Relaxed structures from a DFT study of these cases:
- Mo(CO)6 adsorbed on a full inhibitor layer of 1-hexyne (bound by BuCCH → C6H9* + ½ H2; 5.4 per nm²) on bare W(110)
- the reaction Mo(CO)6 → Mo(CO)5* + CO* at a full inhibitor layer of 1-hexyne (bound by BuCCH → C6H9* + ½ H2; 5.4 per nm²) on bare W(110)
- Mo(CO)6 adsorbed on a full inhibitor layer of 1-hexyne (bound by BuCCH → C6H9* + ½ H2; 5.4 per nm²), less one molecule per cell, on bare W(110)
- the reaction Mo(CO)6 → Mo(CO)5* + CO* at a full inhibitor layer of 1-hexyne (bound by BuCCH → C6H9* + ½ H2; 5.4 per nm²), less one molecule per cell, on bare W(110)

They can include metastable forms and reference structures, such as a clean host or a free molecule. Learned potentials proposed many of the starting structures, and made any amorphous part.

A slab (C54H72MoO6W84), relaxed in r2SCAN+rVV10 with the first 42 atoms held:
217
Lattice="12.9382 0 0 -5.9863 11.47 0 0 0 32.5" pbc="T T F"
W 3.862 0.273 6
W 11.586 0.819 6
W 6.373 1.365 6
W 1.159 1.912 6
W 8.883 2.458 6
W 3.669 3.004 6
W -1.545 3.55 6
W 6.179 4.096 6
W 0.965 4.643 6
W 8.69 5.189 6
W 3.476 5.735 6
W -1.738 6.281 6
W 5.986 6.827 6
W 0.772 7.374 6
W 8.497 7.92 6
W 3.283 8.466 6
W -1.931 9.012 6
W 5.793 9.558 6
W 0.579 10.104 6
W -4.635 10.651 6
W 3.09 11.197 6
W 0 0 8.235
W 7.724 0.546 8.235
W 2.51 1.092 8.235
W 10.235 1.639 8.235
W 5.021 2.185 8.235
W -0.193 2.731 8.235
W 7.531 3.277 8.235
W 2.317 3.823 8.235
W 10.042 4.37 8.235
W 4.828 4.916 8.235
W -0.386 5.462 8.235
W 7.338 6.008 8.235
W 2.124 6.554 8.235
W -3.09 7.101 8.235
W 4.635 7.647 8.235
W -0.579 8.193 8.235
W 7.145 8.739 8.235
W 1.931 9.285 8.235
W -3.283 9.832 8.235
W 4.441 10.378 8.235
W -0.772 10.924 8.235
W 11.592 0.813 10.44
W 1.142 1.913 10.443
W -1.559 3.556 10.448
W 0.974 4.637 10.448
W 3.468 5.746 10.443
W 5.999 6.809 10.442
W 3.303 8.459 10.435
W 5.786 9.565 10.435
W 3.854 0.273 10.462
W 6.371 1.362 10.532
W 8.887 2.454 10.477
W 3.652 2.992 10.493
W 6.171 4.093 10.478
W -1.728 6.276 10.48
W 0.785 7.376 10.498
W 8.489 7.927 10.467
W -1.93 9.01 10.54
W 0.577 10.097 10.452
W -4.628 10.663 10.507
W 3.084 11.183 10.484
W 8.691 5.19 10.55
W 10.228 1.601 12.639
W -0.181 2.746 12.582
W 2.287 3.882 12.613
W 4.789 4.878 12.649
W 2.16 6.54 12.647
W 4.632 7.647 12.58
W 7.119 8.73 12.635
W 12.897 0.002 12.684
W 7.724 0.482 12.732
W 2.517 1.108 12.742
W 4.974 2.153 12.739
W 10.096 4.274 12.745
W -0.364 5.478 12.675
W 7.218 5.988 12.735
W 1.937 9.268 12.682
W 4.503 10.391 12.662
W 7.535 3.267 12.806
W -3.102 7.078 12.794
W -0.569 8.121 12.756
W -3.36 9.787 12.761
W -0.766 10.908 12.76
C 0.683 1.354 13.984
C 8.576 1.768 13.994
C 5.72 3.493 14.008
C -2.059 5.588 14.007
C 8.016 7.307 13.958
C 3.739 9.053 13.952
C 0.228 9.42 14.025
C -2.557 11.071 14.018
C 1.411 2.542 14.174
C 3.064 7.845 14.215
C 4.136 0.767 14.315
C 9.311 2.925 14.3
C 6.391 4.691 14.312
C -1.387 6.776 14.32
C -4.251 8.487 14.305
C 0.975 10.567 14.304
H 2.713 3.776 15.36
C 1.817 3.151 15.501
H 6.588 9.507 15.464
H -5.201 10.814 15.508
H 0.569 4.892 15.552
H 3.026 6.225 15.62
C 2.855 7.309 15.625
C 9.683 3.303 15.728
H 2.536 10.823 15.701
C 1.445 10.947 15.703
C 4.405 1.178 15.756
H 10.77 3.198 15.801
C 6.584 5.158 15.756
H 6.386 6.233 15.792
C -1.176 7.26 15.753
H -1.503 8.301 15.817
C -4.312 8.886 15.782
H 7.282 0.547 15.851
H 4.219 2.246 15.854
H 9.496 4.369 15.866
H -0.095 7.295 15.919
H 1.801 7.439 15.896
H 5.473 1.06 15.954
H 7.642 5.05 16.018
C 7.48 9.869 15.997
H -3.371 9.333 16.104
H 2.109 2.345 16.177
H -0.193 3.453 16.215
C 0.752 4.007 16.173
H 8.458 7.981 16.374
H 4.787 7.775 16.471
H 2.535 0.482 16.603
H 4.665 4.593 16.563
H 3.608 9.058 16.623
H 5.903 3.365 16.749
C 3.729 7.971 16.689
H -2.14 10.813 16.742
C 3.611 0.41 16.806
H 9.293 1.456 16.775
H 7.941 2.58 16.782
C 5.729 4.445 16.796
H -1.447 5.414 16.832
H -2.896 6.396 16.752
H 1.08 9.114 16.787
C 9.035 2.517 16.856
C -1.808 6.446 16.874
C 0.848 10.18 16.872
H -0.244 10.251 16.854
H 5.183 11.031 16.943
H 12.477 0.728 17.091
C 7.094 10.143 17.443
C 6.078 11.279 17.522
C 1.191 4.407 17.581
H 2.256 4.669 17.553
H 0.671 5.316 17.894
H 6.671 9.237 17.889
H -4.952 10.39 18.028
C 3.376 7.496 18.092
H 7.177 0.337 18.221
C 3.926 0.922 18.205
C 9.498 3.073 18.198
H 9.276 4.146 18.224
C 6.028 4.956 18.199
H 5.864 6.038 18.222
H 3.54 6.416 18.164
C -1.457 7.065 18.228
H -0.403 7.368 18.213
H 2.474 10.627 18.2
C 1.382 10.729 18.188
H 3.703 1.993 18.254
H 1.417 2.364 18.29
H 10.591 2.997 18.25
H 2.302 7.645 18.252
H 5.005 0.834 18.376
H 7.094 4.81 18.407
H -2.024 7.997 18.356
H 11.762 0.021 18.55
C 0.96 3.304 18.608
H -0.108 3.113 18.74
O 8.211 7.268 18.737
H 4.132 4.392 19.104
H 5.225 7.984 19.122
H 4.042 9.289 19.123
C 4.155 8.204 19.192
H -2.68 10.579 19.217
C 3.171 0.191 19.306
H 2.099 0.394 19.253
H 5.419 3.215 19.341
C 5.204 4.284 19.289
H -1.066 5.241 19.331
H 9.136 1.33 19.437
C 8.88 2.391 19.409
H 7.789 2.468 19.389
C -1.684 6.138 19.414
C 0.782 10.07 19.421
H -0.307 10.163 19.423
H -2.72 5.802 19.475
H 1.017 9.004 19.46
H 1.378 3.561 19.584
C 8.195 7.585 19.834
H 3.816 7.892 20.181
H 3.518 0.49 20.298
H 9.229 2.844 20.34
H 5.413 4.714 20.271
H 1.155 10.525 20.341
H -1.429 6.626 20.357
O 6.916 10.951 20.974
C 7.371 9.948 21.274
O -1.776 9.256 21.621
C -2.851 8.874 21.657
Mo 8.177 8.131 21.807
C 6.302 7.33 22.058
O 5.277 6.864 22.244
C 8.978 6.3 22.283
O 9.42 5.276 22.524
C 8.164 8.682 23.788
O 8.155 8.996 24.885

A slab (C54H72MoO6W84), relaxed in r2SCAN+rVV10 with the first 42 atoms held:
217
Lattice="12.9382 0 0 -5.9863 11.47 0 0 0 32.5" pbc="T T F"
W 3.862 0.273 6
W 11.586 0.819 6
W 6.373 1.365 6
W 1.159 1.912 6
W 8.883 2.458 6
W 3.669 3.004 6
W -1.545 3.55 6
W 6.179 4.096 6
W 0.965 4.643 6
W 8.69 5.189 6
W 3.476 5.735 6
W -1.738 6.281 6
W 5.986 6.827 6
W 0.772 7.374 6
W 8.497 7.92 6
W 3.283 8.466 6
W -1.931 9.012 6
W 5.793 9.558 6
W 0.579 10.104 6
W -4.635 10.651 6
W 3.09 11.197 6
W 0 0 8.235
W 7.724 0.546 8.235
W 2.51 1.092 8.235
W 10.235 1.639 8.235
W 5.021 2.185 8.235
W -0.193 2.731 8.235
W 7.531 3.277 8.235
W 2.317 3.823 8.235
W 10.042 4.37 8.235
W 4.828 4.916 8.235
W -0.386 5.462 8.235
W 7.338 6.008 8.235
W 2.124 6.554 8.235
W -3.09 7.101 8.235
W 4.635 7.647 8.235
W -0.579 8.193 8.235
W 7.145 8.739 8.235
W 1.931 9.285 8.235
W -3.283 9.832 8.235
W 4.441 10.378 8.235
W -0.772 10.924 8.235
W 11.592 0.812 10.441
W 1.142 1.913 10.446
W -1.561 3.555 10.448
W 0.973 4.635 10.449
W 3.467 5.746 10.442
W 5.998 6.811 10.438
W 3.303 8.46 10.434
W 5.786 9.567 10.436
W 3.855 0.274 10.465
W 6.37 1.363 10.534
W 8.886 2.453 10.478
W 3.65 2.993 10.496
W 6.171 4.093 10.477
W 8.692 5.188 10.547
W -1.728 6.275 10.477
W 0.785 7.375 10.497
W 8.49 7.928 10.465
W -1.929 9.011 10.539
W 0.578 10.098 10.452
W -4.626 10.664 10.507
W 3.084 11.183 10.485
W 10.225 1.6 12.642
W -0.185 2.741 12.582
W 2.283 3.883 12.625
W 4.791 4.882 12.644
W 2.158 6.541 12.641
W 4.633 7.649 12.576
W 7.121 8.736 12.636
W 12.898 0.002 12.688
W 7.722 0.48 12.737
W 2.521 1.11 12.749
W 4.975 2.157 12.744
W 10.087 4.27 12.747
W -0.369 5.472 12.671
W 7.22 5.995 12.719
W 1.94 9.267 12.681
W 4.504 10.391 12.665
W 7.534 3.268 12.807
W -3.1 7.078 12.789
W -0.566 8.118 12.754
W -3.357 9.791 12.76
W -0.766 10.909 12.76
C 8.018 7.308 13.95
C 0.682 1.345 13.998
C 8.568 1.769 13.998
C 5.717 3.506 14.01
C -2.06 5.584 14
C 3.743 9.051 13.957
C 0.228 9.417 14.02
C -2.553 11.074 14.024
C 1.4 2.537 14.172
C 3.069 7.841 14.212
C 4.141 0.771 14.321
C 9.318 2.915 14.313
C 6.4 4.701 14.294
C -1.384 6.772 14.31
C -4.241 8.484 14.295
C 0.977 10.562 14.306
H 2.308 4.166 15.251
C 1.751 3.237 15.468
H -0.206 4.083 15.644
H 3.109 6.198 15.58
C 2.875 7.269 15.61
H 6.614 9.447 15.564
C 9.68 3.282 15.747
C 6.602 5.213 15.719
C -1.199 7.24 15.749
H -5.22 10.795 15.66
H 2.534 10.77 15.716
C 1.445 10.911 15.715
C 4.436 1.179 15.76
H 4.324 2.26 15.849
H 10.754 3.476 15.763
H 6.138 6.204 15.779
H -1.419 8.309 15.793
C -4.258 8.869 15.771
H 7.298 0.509 15.884
H 7.669 5.392 15.877
H 1.813 7.334 15.872
H 5.495 0.997 15.951
H 2.428 2.61 16.046
H 9.215 4.24 15.994
H -0.134 7.157 15.986
H -3.315 9.333 16.06
C 7.518 9.804 16.08
C 0.516 3.573 16.294
H 4.768 7.899 16.433
H 8.557 7.956 16.365
H -3.059 6.455 16.513
H 9.768 1.285 16.567
H 0.047 2.629 16.6
H 2.536 0.657 16.666
H 6.407 3.296 16.693
C 3.705 7.934 16.703
H 1.024 9.052 16.728
H -2.256 10.854 16.72
C 3.606 0.467 16.823
C 9.35 2.264 16.83
H 4.964 4.29 16.771
C 6.06 4.327 16.83
C -2.005 6.505 16.809
H 3.445 8.996 16.758
H -0.266 10.223 16.839
H 8.265 2.129 16.906
H -1.669 5.467 16.889
C 0.825 10.12 16.856
H 1.041 5.462 17.178
H 5.186 10.571 17.305
C 0.814 4.443 17.513
H 12.322 0.412 17.564
C 7.23 9.903 17.568
H 2.913 4 17.845
C 6.083 10.86 17.862
H 3.81 6.223 17.997
H -2.212 8.243 18.05
H 6.993 8.904 17.953
H 10.998 2.784 18.105
H -0.092 4.517 18.123
C 3.482 7.267 18.055
H -4.805 10.222 18.097
C 4.023 0.898 18.223
C 9.905 2.73 18.173
C 6.498 4.842 18.196
H 7.593 4.819 18.239
C -1.873 7.204 18.157
H 2.459 10.487 18.203
C 1.367 10.591 18.199
H 7.167 0.197 18.3
H 3.965 1.988 18.297
H 6.216 5.898 18.292
H 2.405 7.231 18.261
H 5.078 0.646 18.37
H 9.565 3.755 18.358
C 1.959 3.931 18.374
H -0.811 7.262 18.425
H 1.807 2.885 18.648
H 5.825 10.872 18.924
H 9.222 6.472 19.032
H 5.273 8.009 19.035
H 2.136 0.54 19.229
H 9.851 0.82 19.198
C 4.193 7.969 19.204
C 3.19 0.265 19.329
C 9.506 1.846 19.344
H 6.182 2.988 19.274
H 2.054 4.51 19.295
C -2.651 6.527 19.276
H 1.01 8.785 19.343
H 3.839 8.997 19.311
H -2.738 10.643 19.292
C 5.924 4.047 19.36
H 4.833 4.117 19.385
H -2.293 5.508 19.442
H -0.318 9.941 19.398
C 0.772 9.851 19.387
H 8.42 1.813 19.461
O -0.184 2.078 20.009
H -2.556 7.073 20.216
H 4.022 7.457 20.153
H 3.531 0.585 20.316
H 9.925 2.215 20.284
H 6.304 4.408 20.318
H 1.153 10.238 20.333
O 7.842 9.011 20.612
C -0.222 1.29 20.834
C 7.414 9.881 21.213
O 3.668 10.601 21.576
C 4.739 10.886 21.852
Mo 6.658 11.404 22.375
C 1.622 0.46 22.894
O 2.688 0.755 23.177
C 11.904 1.414 23.588
C 6.579 10.101 23.96
O 11.492 2.235 24.265
O 6.533 9.382 24.845

A slab (C48H63MoO6W84), relaxed in r2SCAN+rVV10 with the first 42 atoms held:
202
Lattice="12.9382 0 0 -5.9863 11.47 0 0 0 30" pbc="T T F"
W 3.862 0.273 6
W 11.586 0.819 6
W 6.373 1.365 6
W 1.159 1.912 6
W 8.883 2.458 6
W 3.669 3.004 6
W -1.545 3.55 6
W 6.179 4.096 6
W 0.965 4.643 6
W 8.69 5.189 6
W 3.476 5.735 6
W -1.738 6.281 6
W 5.986 6.827 6
W 0.772 7.374 6
W 8.497 7.92 6
W 3.283 8.466 6
W -1.931 9.012 6
W 5.793 9.558 6
W 0.579 10.104 6
W -4.635 10.651 6
W 3.09 11.197 6
W 0 0 8.235
W 7.724 0.546 8.235
W 2.51 1.092 8.235
W 10.235 1.639 8.235
W 5.021 2.185 8.235
W -0.193 2.731 8.235
W 7.531 3.277 8.235
W 2.317 3.823 8.235
W 10.042 4.37 8.235
W 4.828 4.916 8.235
W -0.386 5.462 8.235
W 7.338 6.008 8.235
W 2.124 6.554 8.235
W -3.09 7.101 8.235
W 4.635 7.647 8.235
W -0.579 8.193 8.235
W 7.145 8.739 8.235
W 1.931 9.285 8.235
W -3.283 9.832 8.235
W 4.441 10.378 8.235
W -0.772 10.924 8.235
W 3.86 0.281 10.419
W 11.6 0.811 10.446
W 5.779 9.567 10.439
W 6.38 1.375 10.514
W 1.16 1.907 10.469
W 8.89 2.458 10.478
W 3.663 3.002 10.479
W -1.543 3.547 10.468
W 6.175 4.101 10.483
W 0.979 4.634 10.456
W 3.466 5.752 10.452
W -1.728 6.273 10.479
W 5.997 6.814 10.457
W 0.781 7.381 10.51
W 8.483 7.92 10.461
W 3.291 8.469 10.453
W -1.944 8.998 10.497
W 0.563 10.11 10.469
W -4.632 10.65 10.478
W 3.078 11.187 10.499
W 8.692 5.19 10.559
W 2.528 1.084 12.647
W 10.23 1.601 12.64
W -0.163 2.737 12.637
W 2.305 3.862 12.64
W 4.802 4.882 12.646
W 4.622 7.654 12.607
W 7.13 8.755 12.616
W -3.293 9.862 12.62
W 12.921 0.002 12.689
W 4.994 2.134 12.688
W 10.09 4.279 12.749
W -0.362 5.479 12.683
W 2.153 6.539 12.664
W 1.927 9.275 12.719
W 4.509 10.392 12.68
W -0.803 10.893 12.656
W 7.678 0.492 12.772
W 7.552 3.276 12.819
W 7.231 6.022 12.768
W -3.087 7.089 12.78
W -0.609 8.142 12.767
C 0.81 1.321 13.974
C 8.574 1.774 14
C 5.69 3.452 14.002
C -2.059 5.608 13.993
C 8.039 7.379 14.007
C 3.721 9.065 13.965
C 0.157 9.497 13.981
C 1.552 2.499 14.187
C 3.031 7.861 14.233
C -4.178 8.57 14.161
C 9.336 2.915 14.311
C 6.389 4.642 14.298
C -1.369 6.784 14.335
C 0.866 10.66 14.32
H -3.371 10.31 15.14
H 2.726 3.856 15.365
C -3.901 9.375 15.414
H 7.041 10.153 15.392
C 2.038 3.011 15.528
H 2.904 6.25 15.642
C 9.745 3.244 15.743
H 10.826 3.419 15.738
C 6.601 5.093 15.741
C 2.83 7.346 15.653
H 5.285 0.818 15.83
C -1.184 7.154 15.806
C 1.008 10.989 15.801
H 7.738 0.299 15.94
H 7.67 5.265 15.902
H 6.137 6.079 15.857
H -1.094 8.24 15.893
H 2.653 2.223 15.984
H 0.334 4.231 15.996
H 9.297 4.198 16.03
H 1.81 7.58 15.974
H -0.215 6.751 16.127
H -3.218 8.837 16.072
C 7.746 9.746 16.132
H -3.263 6.748 16.213
H 4.829 7.946 16.189
H 1.365 10.089 16.316
H -1.068 10.626 16.261
H 9.748 1.202 16.428
C -0.326 11.425 16.399
C 0.939 3.453 16.484
H 7.278 8.83 16.518
H 6.371 3.119 16.594
H 0.263 2.612 16.683
C -2.295 6.633 16.718
C 3.835 7.922 16.652
H 1.555 0.146 16.839
C 9.408 2.185 16.779
H 4.965 4.144 16.781
C 6.063 4.149 16.81
H 8.321 2.113 16.893
H -2.171 5.557 16.873
H 3.581 8.97 16.854
H 12.006 0.257 16.998
C -4.998 10.767 17.241
H 2.276 4.756 17.531
H 4.292 6.128 17.729
C 1.537 3.986 17.78
C 6.611 11.264 17.794
C 5.747 0.319 17.874
H 4.078 1.692 17.895
H -2.263 8.421 17.93
H 6.504 1.1 18.009
H 11.134 2.458 18.017
C 3.907 7.129 17.951
H -4.39 10.338 18.046
C 10.045 2.488 18.129
C -2.347 7.335 18.072
H 7.636 4.376 18.246
C 6.561 4.58 18.187
O 0.835 8.397 18.183
H 6.022 10.44 18.204
H 3.64 0.026 18.279
H 2.094 3.182 18.276
H -0.062 5.366 18.257
H 6.463 5.668 18.274
H 8.438 7.306 18.275
C 4.407 0.791 18.42
H 9.802 3.515 18.43
H 2.902 6.978 18.356
H 0.117 10.927 18.448
H -0.199 0.532 18.587
H 5.785 8.002 18.594
C 0.511 4.568 18.739
H -1.473 7.043 18.66
C -3.615 7.016 18.848
H 9.816 0.484 18.92
C 4.788 7.799 18.997
H -0.202 3.813 19.079
H 9.246 5.945 19.052
C 9.604 1.516 19.213
H 5.988 2.837 19.346
H 4.768 4.108 19.312
C 0.633 8.37 19.307
H 4.364 8.758 19.31
H 8.529 1.593 19.391
C 5.845 3.919 19.354
H 4.452 1.025 19.485
H 0.994 4.989 19.625
H -3.652 7.54 19.806
H 4.908 7.176 19.886
H 10.111 1.706 20.161
H 6.214 4.296 20.31
O -2.425 10.003 20.784
C -1.448 9.447 20.983
O -1.453 5.706 21.221
C -0.825 6.659 21.244
Mo 0.282 8.39 21.323
C 1.363 10.133 21.452
O 1.958 11.103 21.532
C 1.978 7.267 21.618
O 2.904 6.617 21.772
C -0.028 8.481 23.355
O -0.181 8.551 24.484

A slab (C48H63MoO6W84), relaxed in r2SCAN+rVV10 with the first 42 atoms held:
202
Lattice="12.9382 0 0 -5.9863 11.47 0 0 0 30" pbc="T T F"
W 3.862 0.273 6
W 11.586 0.819 6
W 6.373 1.365 6
W 1.159 1.912 6
W 8.883 2.458 6
W 3.669 3.004 6
W -1.545 3.55 6
W 6.179 4.096 6
W 0.965 4.643 6
W 8.69 5.189 6
W 3.476 5.735 6
W -1.738 6.281 6
W 5.986 6.827 6
W 0.772 7.374 6
W 8.497 7.92 6
W 3.283 8.466 6
W -1.931 9.012 6
W 5.793 9.558 6
W 0.579 10.104 6
W -4.635 10.651 6
W 3.09 11.197 6
W 0 0 8.235
W 7.724 0.546 8.235
W 2.51 1.092 8.235
W 10.235 1.639 8.235
W 5.021 2.185 8.235
W -0.193 2.731 8.235
W 7.531 3.277 8.235
W 2.317 3.823 8.235
W 10.042 4.37 8.235
W 4.828 4.916 8.235
W -0.386 5.462 8.235
W 7.338 6.008 8.235
W 2.124 6.554 8.235
W -3.09 7.101 8.235
W 4.635 7.647 8.235
W -0.579 8.193 8.235
W 7.145 8.739 8.235
W 1.931 9.285 8.235
W -3.283 9.832 8.235
W 4.441 10.378 8.235
W -0.772 10.924 8.235
W 3.856 0.281 10.415
W 11.603 0.81 10.442
W 5.779 9.566 10.442
W 6.377 1.375 10.508
W 1.16 1.908 10.469
W 8.891 2.459 10.472
W 3.662 3.003 10.48
W -1.543 3.548 10.467
W 6.176 4.103 10.484
W 0.981 4.634 10.455
W 3.468 5.754 10.457
W -1.727 6.273 10.481
W 5.996 6.816 10.46
W 0.781 7.381 10.51
W 8.483 7.918 10.463
W 3.289 8.471 10.459
W -1.945 8.997 10.501
W 0.56 10.109 10.464
W -4.632 10.648 10.48
W 3.078 11.188 10.495
W 8.694 5.189 10.562
W 2.53 1.077 12.65
W 10.237 1.598 12.629
W -0.161 2.735 12.635
W 2.307 3.861 12.639
W 4.625 7.655 12.615
W 7.134 8.76 12.627
W -3.298 9.857 12.626
W -0.815 10.893 12.645
W 12.923 0.001 12.694
W 7.681 0.488 12.748
W 4.993 2.134 12.687
W 4.805 4.881 12.655
W -0.362 5.479 12.679
W 2.151 6.54 12.665
W 1.923 9.278 12.721
W 4.511 10.393 12.678
W 7.557 3.266 12.815
W 10.089 4.276 12.758
W 7.228 6.024 12.765
W -3.083 7.093 12.789
W -0.606 8.15 12.773
C 0.813 1.323 13.975
C 8.578 1.767 13.976
C 5.693 3.445 14.005
C -2.056 5.601 13.998
C 8.047 7.371 13.993
C 3.713 9.072 13.962
C 0.154 9.509 13.998
C 1.553 2.502 14.186
C 3.012 7.872 14.223
C -4.186 8.571 14.193
C 9.36 2.89 14.311
C 6.421 4.62 14.294
C -1.354 6.771 14.333
C 0.787 10.722 14.308
H 2.701 3.893 15.358
H -3.694 10.301 15.37
C 2.035 3.03 15.523
C -3.976 9.252 15.538
H 2.641 6.287 15.633
C 2.785 7.376 15.643
H 6.952 0.85 15.7
C 6.704 5.036 15.736
C 0.834 11.238 15.738
C 9.783 3.123 15.759
H 10.799 3.525 15.752
H 7.738 5.385 15.805
C -1.124 7.136 15.795
H 6.841 9.521 15.78
H -1.114 8.223 15.884
H 2.675 2.259 15.975
H 0.327 4.232 16.031
H 6.087 5.913 15.959
H 4.891 7.586 16.048
H 1.853 7.811 16.022
H -1.305 11.14 15.956
H 10.325 1.072 16.124
H -0.11 6.809 16.059
H -3.14 8.79 16.068
H 9.154 3.902 16.202
H 1.726 10.827 16.228
H -3.144 6.648 16.386
C 7.691 9.176 16.385
H 6.973 3.032 16.481
C 0.928 3.433 16.488
H 8.707 1.483 16.647
C 9.733 1.86 16.61
H 0.254 2.584 16.64
C 3.94 7.749 16.571
H 7.501 8.117 16.601
C -0.411 10.927 16.56
H 1.562 0.376 16.823
H 5.386 3.7 16.802
C 6.454 3.952 16.776
C -2.124 6.537 16.778
H 3.897 8.828 16.764
H -0.445 9.861 16.805
H 12.751 0.271 16.899
H -1.959 5.459 16.87
C 0.731 0.018 17.436
H 5.423 1.344 17.558
H 2.147 4.776 17.627
H 4.198 5.928 17.684
C -5.18 9.986 17.676
C 5.535 0.29 17.834
C 1.51 3.906 17.816
C 3.941 6.976 17.883
C 10.237 2.085 18.028
H 11.282 2.406 17.993
H -2.209 8.272 18.046
H 7.999 4.649 18.082
H 2.174 3.127 18.211
C 6.934 4.399 18.15
C -2.036 7.194 18.151
H -4.266 9.732 18.227
H 6.502 0.221 18.346
H 2.931 6.959 18.307
O 1.615 9.216 18.273
H 6.925 9.689 18.321
H -2.542 11.433 18.295
H 0.744 0.577 18.376
H 6.427 5.33 18.423
H 10.68 0.005 18.467
H 9.679 2.909 18.488
H -0.263 4.975 18.46
H -1.014 7.093 18.54
H 5.933 7.573 18.49
H 8.881 6.751 18.781
C -1.568 11.354 18.784
C 10.11 0.837 18.892
C 0.459 4.257 18.858
C 4.916 7.567 18.89
H 9.064 0.519 18.961
H 7.264 2.44 19.014
C -3.034 6.611 19.141
H 4.655 8.605 19.114
H -1.45 10.316 19.109
H -0.099 3.373 19.172
C 6.729 3.364 19.245
H -2.875 5.536 19.269
H 5.672 3.109 19.361
C 1.653 9.271 19.413
H 4.396 0.515 19.676
H 0.913 4.694 19.75
H 4.931 7.008 19.829
H 10.476 1.009 19.907
H -2.958 7.081 20.121
H 7.092 3.725 20.209
O 6.877 0.943 21.443
O 2.527 6.233 21.439
C 1.183 11.31 21.444
C 2.227 7.335 21.453
C -0.293 8.83 21.517
Mo 1.699 9.319 21.462
C 3.69 9.838 21.471
O 4.794 10.124 21.511
O -1.405 8.576 21.575
C 1.716 9.328 23.517
O 1.724 9.325 24.658
